Relaxed point defects in In3GeO6 (Cmc21)

Each is one defect in a periodic cell, named by the atoms that it adds and removes. Nearby atoms may have rearranged, and its site needn't be the most stable one. Unless it was free, the lattice is the bulk crystal's, which may come from another functional.

One interstitial He atom (Ge6HeIn18O36), relaxed in r2SCAN with the lattice free:
61
Lattice="8.7839 -0.2136 -5.9228 -12.9947 5.0915 0.4937 26.1043 0.3022 -0.3846" pbc="T T T"
O 23.491 2.199 -6.003
O 21.802 -0.009 -5.889
O 30.535 0.134 -5.861
In 10.624 3.825 -5.621
In 15.81 3.77 -5.563
In 19.319 4.051 -5.501
Ge 4.32 1.576 -5.361
In 1.912 3.749 -5.35
In 6.987 3.941 -5.344
In -1.701 3.689 -5.16
O 0.116 4.92 -5.183
O 20.67 2.437 -4.996
O 27.793 0.239 -4.712
O 18.743 0.093 -4.582
O 12.188 4.637 -4.466
O 10.156 -0.038 -4.409
O 13.518 2.231 -4.376
O 7.33 -0.041 -4.235
He 23.58 0.746 -4.233
O 3.047 5.04 -4.047
O 4.253 2.193 -3.689
O 10.11 2.885 -3.737
O 18.519 2.918 -3.523
O -1.287 2.598 -3.25
O 1.479 2.798 -3.308
O 7.394 2.965 -3.315
In 14.833 1.028 -3.178
In 19.888 1.325 -3.204
O 21.717 0.262 -2.943
In 11.202 1.197 -2.938
O 15.648 2.982 -2.9
In 13.475 4.084 -2.927
In 6.164 1.16 -2.838
In 2.528 1.06 -2.651
Ge 8.915 3.595 -2.626
In 4.501 4.148 -2.576
Ge 17.259 3.509 -2.459
In 23.264 1.896 -2.425
Ge 0.056 3.284 -2.386
In -4.29 4.046 -2.318
O 0.006 5.036 -2.346
O -8.672 4.948 -2.034
O 12.552 2.467 -1.834
O 18.848 0.165 -1.723
O 24.491 0.375 -1.602
O 10.097 0.136 -1.469
O 7.289 0.076 -1.406
O 5.292 2.447 -1.3
O 14.413 5.181 -1.275
O 3.004 5.099 -1.245
O 9.527 2.982 -1.071
O 20.284 2.671 -0.735
O 17.467 3.036 -0.724
O 2.659 2.189 -0.581
O -0.048 2.859 -0.635
In 17.482 0.974 -0.276
Ge 13.055 1.964 -0.202
In 8.544 1.273 -0.065
In -0.053 0.825 0.038
Ge 4.274 1.792 -0.015
O -2.866 2.381 0.08

One O vacancy (Ge8In24O47), relaxed in r2SCAN:
79
Lattice="-8.6786 0 5.5959 -17.3573 0 0 0 -10.6585 0" pbc="T T T"
In -0.106 -9.638 0.058
In -1.811 -6.584 0.146
In -4.375 -4.452 0.119
In -12.895 -4.37 0.115
In -11.246 -1.252 0.106
In -2.62 -1.265 0.095
In -6.151 -1.224 0.147
O -12.995 -10.614 0.234
Ge -4.317 -8.87 0.245
Ge -8.806 -3.507 0.237
Ge -17.454 -3.444 0.197
In -14.866 -1.11 0.175
O -4.337 -10.637 0.342
In -10.46 -6.722 0.252
In -6.995 -6.549 0.257
O -17.5 -5.172 0.291
In -15.537 -6.451 0.382
O -8.734 -5.235 0.387
O -10.092 -10.638 1.407
O -15.985 -10.374 1.43
O -12.319 -8.107 1.407
O -18.749 -0.122 1.404
O -7.279 -10.583 1.467
O -3.014 -5.475 1.535
O -11.556 -5.327 1.497
O -5.79 -5.264 1.597
O -14.311 -4.929 1.621
O -18.482 -7.954 1.768
O -17.423 -2.931 1.948
O -4.149 -8.343 1.963
O -8.801 -2.91 1.97
O -20.41 -2.602 2.026
O -11.832 -2.451 2.009
O -9.927 -7.764 2.2
O -5.867 -2.349 2.155
O -14.691 -2.13 2.223
O -7.077 -7.61 2.343
Ge -16.961 -7.251 2.647
In -19.744 -9.52 2.811
In -17.14 -0.941 2.798
In -8.676 -0.901 2.849
In -6.048 -9.47 2.903
In -11.216 -9.375 2.863
In -13.193 -6.427 2.858
In -21.876 -6.412 3.01
In -19.191 -4.307 2.968
In -10.565 -4.141 2.97
In -6.929 -4.071 3.048
Ge -21.719 -1.881 2.976
Ge -13.135 -1.692 2.959
O -12.992 -10.595 3.084
In -14.805 -9.062 3.07
Ge -8.586 -7.103 3.084
O -17.379 -5.479 3.111
In -15.655 -4.08 3.052
O -21.611 -0.125 3.083
O -8.687 -5.342 3.161
O -18.645 -0.226 4.19
O -10.116 -0.029 4.22
O -7.282 -10.606 4.255
O -20.354 -5.564 4.331
O -11.701 -5.428 4.284
O -15.85 -0.011 4.254
O -14.558 -5.355 4.408
O -23.141 -5.287 4.412
O -22.705 -8.148 4.507
O -19.98 -8.466 4.615
O -8.819 -7.707 4.736
O -21.752 -2.41 4.725
O -13.115 -2.352 4.68
O -11.645 -8.301 4.875
O -10.193 -2.909 4.855
O -24.748 -2.799 4.89
O -16.146 -2.818 4.887
O -18.978 -3.077 4.98
O -17.359 -7.735 5.235
O -14.558 -8.322 5.36
Ge -21.453 -8.889 5.508
In -17.348 -9.749 5.587
